Relaxed structures: P63/mmc V2AlC(10-10) on P63/mmc PtSb(10-10)

2 cells of V2AlC(10-10) on 3 of PtSb(10-10), with [1-210] along [0001]; the film is strained by −4.2% and −4.7% in the plane and +2.7% along its normal. The learned potential PET-MAD placed the film on the substrate, for up to three pairs of terminations. DFT then relaxed up to 6 Å on each side of the interface, with the rest of the substrate held and the rest of the film rigid, and the same atoms of each slab alone.

The interface (20 Al, 20 C, 24 Pt, 24 Sb and 40 V atoms), relaxed in r2SCAN+rVV10:
128
Lattice="0 5.5203 0 -12.4799 0 0 0 0 40.96" pbc="T T F"
Sb -8.32 1.378 6.671
Sb -4.16 1.378 6.671
Sb 0 1.378 6.671
Pt -10.406 0.005 7.886
Pt -6.246 0.005 7.886
Pt -2.086 0.005 7.886
Pt -10.402 2.747 7.884
Pt -6.242 2.747 7.884
Pt -2.082 2.747 7.884
Sb -8.321 4.137 8.928
Sb -4.161 4.137 8.928
Sb -0.001 4.137 8.928
Sb -10.4 1.378 10.211
Sb -6.24 1.378 10.211
Sb -2.08 1.378 10.211
Pt -8.32 2.765 11.375
Pt -4.16 2.765 11.375
Pt 0 2.765 11.375
Pt -8.321 5.516 11.372
Pt -4.161 5.516 11.372
Pt -0.001 5.516 11.372
Sb -10.4 4.14 12.561
Sb -6.24 4.14 12.561
Sb -2.08 4.14 12.561
Sb -8.32 1.38 13.762
Sb -4.16 1.38 13.762
Sb 0 1.38 13.762
Pt -6.24 2.776 14.941
Pt -10.404 5.519 14.948
Pt -6.238 0.017 14.954
Pt -10.399 2.757 14.97
Pt -2.08 2.757 14.97
Pt -2.077 5.519 14.95
Sb 0 4.096 16.118
Sb -8.317 4.164 16.112
Sb -4.162 4.165 16.116
Sb -10.384 1.399 17.354
Sb -2.096 1.4 17.355
Sb -6.237 1.454 17.364
Pt -8.197 0.043 18.43
Pt -4.277 0.044 18.441
Pt -0.004 5.504 18.42
Pt -8.278 2.777 18.465
Pt -4.204 2.779 18.468
Pt -12.474 2.746 18.732
Sb -10.252 4.236 19.512
Sb -2.223 4.229 19.513
Sb -6.242 4.136 19.742
Al -12.477 1.241 20.805
Al -12.477 4.015 21.117
V -10.28 2.651 21.815
V -2.193 2.652 21.818
V -10.319 5.443 21.906
V -2.155 5.443 21.905
C -9.115 1.287 22.538
C -3.359 1.287 22.537
C -9.143 4.043 22.577
C -3.332 4.043 22.577
Al -12.476 2.619 23.355
Al -12.477 5.437 23.422
V -8.196 2.667 23.556
V -4.278 2.667 23.556
V -8.194 5.424 23.557
V -4.28 5.425 23.557
V -10.395 1.286 24.285
V -2.079 1.286 24.285
V -10.406 4.037 24.296
V -2.068 4.038 24.296
Al -6.237 1.286 24.491
Al -6.237 4.045 24.485
C -9.326 2.663 25.207
C -3.148 2.664 25.208
C -9.331 5.421 25.204
C -3.143 5.421 25.205
Al -12.477 1.287 25.919
Al -12.477 4.037 25.92
V -8.252 1.282 26.105
V -4.222 1.282 26.106
V -8.251 4.042 26.11
V -4.222 4.043 26.11
V -10.458 2.661 26.868
V -2.016 2.662 26.869
V -10.459 5.422 26.867
V -2.015 5.423 26.868
Al -6.237 2.663 27.012
Al -6.237 5.423 27.014
C -9.357 1.281 27.774
C -3.117 1.283 27.774
C -9.357 4.041 27.774
C -3.117 4.043 27.774
Al -12.476 2.665 28.539
Al -12.476 5.425 28.539
V -8.264 2.662 28.656
V -4.211 2.661 28.657
V -8.264 5.422 28.656
V -4.211 5.421 28.657
V -10.48 1.28 29.428
V -1.995 1.282 29.428
V -10.48 4.04 29.428
V -1.995 4.042 29.428
Al -6.234 1.284 29.571
Al -6.234 4.044 29.571
C -9.421 2.661 30.325
C -3.053 2.663 30.325
C -9.421 5.421 30.325
C -3.053 5.423 30.325
Al -12.476 1.284 30.99
Al -12.476 4.044 30.99
V -8.331 1.281 31.225
V -4.142 1.282 31.229
V -8.331 4.041 31.225
V -4.142 4.043 31.229
V -10.571 2.661 31.969
V -1.902 2.661 31.97
V -10.571 5.421 31.969
V -1.902 5.421 31.97
Al -6.232 2.664 32.057
Al -6.232 5.425 32.057
C -9.601 1.282 32.961
C -2.867 1.282 32.965
C -9.601 4.042 32.961
C -2.867 4.042 32.965
V -8.386 2.661 33.548
V -8.386 5.422 33.548
V -4.086 2.662 33.551
V -4.086 5.422 33.551
Al -6.236 1.285 34.411
Al -6.236 4.045 34.411

The strained slab of P63/mmc V2AlC(10-10) alone (20 Al, 20 C and 40 V atoms), relaxed in r2SCAN+rVV10:
80
Lattice="0 5.5203 0 -12.4799 0 0 0 0 26.88" pbc="T T F"
Al -12.476 1.286 6.608
Al -12.476 4.046 6.608
V -10.4 2.666 7.603
V -2.073 2.666 7.604
V -10.4 5.426 7.603
V -2.073 5.426 7.603
C -9.166 1.286 8.18
C -3.307 1.286 8.18
C -9.166 4.046 8.18
C -3.307 4.046 8.18
Al -12.476 2.666 9.125
Al -12.476 5.426 9.125
V -8.216 2.666 9.189
V -4.257 2.666 9.189
V -8.216 5.426 9.189
V -4.257 5.426 9.189
V -10.388 1.286 9.972
V -2.084 1.286 9.973
V -10.388 4.046 9.972
V -2.084 4.046 9.973
Al -6.236 1.286 10.12
Al -6.236 4.046 10.12
C -9.305 2.666 10.873
C -3.168 2.666 10.873
C -9.305 5.426 10.873
C -3.168 5.426 10.873
Al -12.476 1.286 11.601
Al -12.476 4.046 11.601
V -8.241 1.286 11.772
V -4.232 1.286 11.772
V -8.241 4.046 11.771
V -4.232 4.046 11.772
V -10.448 2.665 12.532
V -2.025 2.666 12.533
V -10.448 5.425 12.532
V -2.025 5.426 12.533
Al -6.237 2.666 12.682
Al -6.237 5.426 12.682
C -9.356 1.285 13.441
C -3.116 1.286 13.441
C -9.356 4.045 13.441
C -3.116 4.047 13.441
Al -12.476 2.669 14.206
Al -12.476 5.429 14.206
V -8.264 2.666 14.323
V -4.21 2.665 14.324
V -8.264 5.426 14.323
V -4.21 5.425 14.324
V -10.479 1.284 15.095
V -1.994 1.286 15.095
V -10.479 4.044 15.095
V -1.994 4.046 15.095
Al -6.234 1.288 15.238
Al -6.234 4.048 15.238
C -9.421 2.664 15.992
C -3.052 2.667 15.992
C -9.421 5.425 15.992
C -3.052 5.427 15.992
Al -12.475 1.288 16.657
Al -12.475 4.048 16.657
V -8.331 1.285 16.892
V -4.141 1.286 16.896
V -8.331 4.045 16.892
V -4.141 4.046 16.896
V -10.571 2.664 17.636
V -1.901 2.664 17.637
V -10.571 5.425 17.636
V -1.901 5.425 17.637
Al -6.232 2.668 17.724
Al -6.232 5.428 17.724
C -9.601 1.286 18.628
C -2.866 1.286 18.632
C -9.601 4.046 18.628
C -2.866 4.046 18.632
V -8.385 2.665 19.215
V -4.085 2.666 19.218
V -8.385 5.425 19.215
V -4.085 5.426 19.218
Al -6.236 1.289 20.078
Al -6.236 4.049 20.078
